Relaxed structures: P213 RhSi(100) on C2/c Bi2Se3O10(110)

6 cells of RhSi(100) on 2 of Bi2Se3O10(110), with [010] along [1-12]; the film is strained by +4.8% and −4.8% in the plane and +0.5% along its normal. The learned potential PET-MAD placed the film on the substrate, for up to three pairs of terminations. DFT then relaxed up to 6 Å on each side of the interface, with the rest of the substrate held and the rest of the film rigid, and the same atoms of each slab alone.

The strained slab of P213 RhSi(100) alone (60 Rh and 60 Si atoms), relaxed in r2SCAN+rVV10:
120
Lattice="4.9895 8.1587 0 -11.0677 8.1587 0 0 0 24" pbc="T T F"
Rh 1.271 2.921 7.011
Si -3.091 3.158 6.999
Rh -2.419 5.641 7.011
Si -6.78 5.878 6.999
Rh 3.765 7.001 7.011
Si -0.596 7.238 6.999
Rh -6.108 8.36 7.011
Si -10.469 8.598 6.999
Rh 0.076 9.72 7.011
Si -4.285 9.957 6.999
Rh -3.613 12.44 7.011
Si -7.974 12.677 6.999
Si -0.624 4.163 7.747
Si -4.313 6.883 7.747
Si 1.871 8.243 7.747
Si -8.003 9.602 7.747
Si -1.819 10.962 7.747
Si -5.508 13.682 7.747
Rh -1.273 1.718 7.809
Rh -4.962 4.437 7.809
Rh 1.222 5.797 7.809
Rh -8.651 7.157 7.809
Rh -2.467 8.517 7.809
Rh -6.157 11.236 7.809
Si 1.661 3.654 9.238
Si -2.028 6.373 9.238
Si 4.156 7.733 9.238
Si -5.717 9.093 9.238
Si 0.467 10.453 9.238
Si -3.223 13.172 9.238
Rh -2.583 3.845 9.288
Rh -6.272 6.565 9.288
Rh -0.088 7.925 9.288
Rh -9.962 9.285 9.288
Rh -3.778 10.644 9.288
Rh -7.467 13.364 9.288
Si -0.778 2.469 10.108
Rh -0.201 5.015 10.137
Si -4.467 5.188 10.108
Si 1.717 6.548 10.108
Rh -3.89 7.735 10.137
Si -8.156 7.908 10.108
Rh 2.294 9.095 10.137
Si -1.972 9.268 10.108
Rh -7.579 10.454 10.137
Rh -1.395 11.814 10.137
Si -5.661 11.987 10.108
Rh -5.084 14.534 10.137
Rh 1.151 2.892 11.59
Si -3.058 3.076 11.59
Rh -2.538 5.612 11.59
Si -6.748 5.796 11.59
Rh 3.646 6.972 11.59
Si -0.564 7.155 11.59
Rh -6.227 8.332 11.59
Si -10.437 8.515 11.59
Rh -0.043 9.691 11.59
Si -4.253 9.875 11.59
Rh -3.732 12.411 11.59
Si -7.942 12.595 11.59
Rh -1.213 1.688 12.464
Si -0.656 4.257 12.457
Rh -4.902 4.408 12.464
Rh 1.282 5.768 12.464
Si -4.345 6.977 12.457
Rh -8.591 7.127 12.464
Si 1.839 8.336 12.457
Rh -2.407 8.487 12.464
Si -8.035 9.696 12.457
Si -1.851 11.056 12.457
Rh -6.097 11.207 12.464
Si -5.54 13.775 12.457
Si 1.63 3.635 13.916
Rh -2.603 3.826 13.918
Si -2.059 6.355 13.916
Rh -6.292 6.545 13.918
Si 4.125 7.715 13.916
Rh -0.108 7.905 13.918
Si -5.748 9.074 13.916
Rh -9.981 9.265 13.918
Si 0.436 10.434 13.916
Rh -3.797 10.624 13.918
Si -3.253 13.154 13.916
Rh -7.487 13.344 13.918
Rh -0.216 5.016 14.746
Rh -3.906 7.735 14.746
Rh 2.278 9.095 14.746
Rh -7.595 10.455 14.746
Rh -1.411 11.815 14.746
Rh -5.1 14.534 14.746
Si -0.778 2.486 14.807
Si -4.468 5.206 14.807
Si 1.716 6.565 14.807
Si -8.157 7.925 14.807
Si -1.973 9.285 14.807
Si -5.662 12.005 14.807
Rh 1.191 2.918 16.229
Rh -2.498 5.637 16.229
Rh 3.686 6.997 16.229
Rh -6.188 8.357 16.229
Rh -0.004 9.716 16.229
Rh -3.693 12.436 16.229
Si -3.098 3.206 16.31
Si -6.787 5.925 16.31
Si -0.603 7.285 16.31
Si -10.477 8.645 16.31
Si -4.293 10.005 16.31
Si -7.982 12.724 16.31
Rh -1.336 1.744 17.017
Si -0.728 4.137 17.035
Rh -5.025 4.463 17.017
Rh 1.159 5.823 17.017
Si -4.417 6.856 17.035
Rh -8.714 7.183 17.017
Si 1.767 8.216 17.035
Rh -2.53 8.543 17.017
Si -8.107 9.576 17.035
Si -1.923 10.936 17.035
Rh -6.22 11.262 17.017
Si -5.612 13.655 17.035
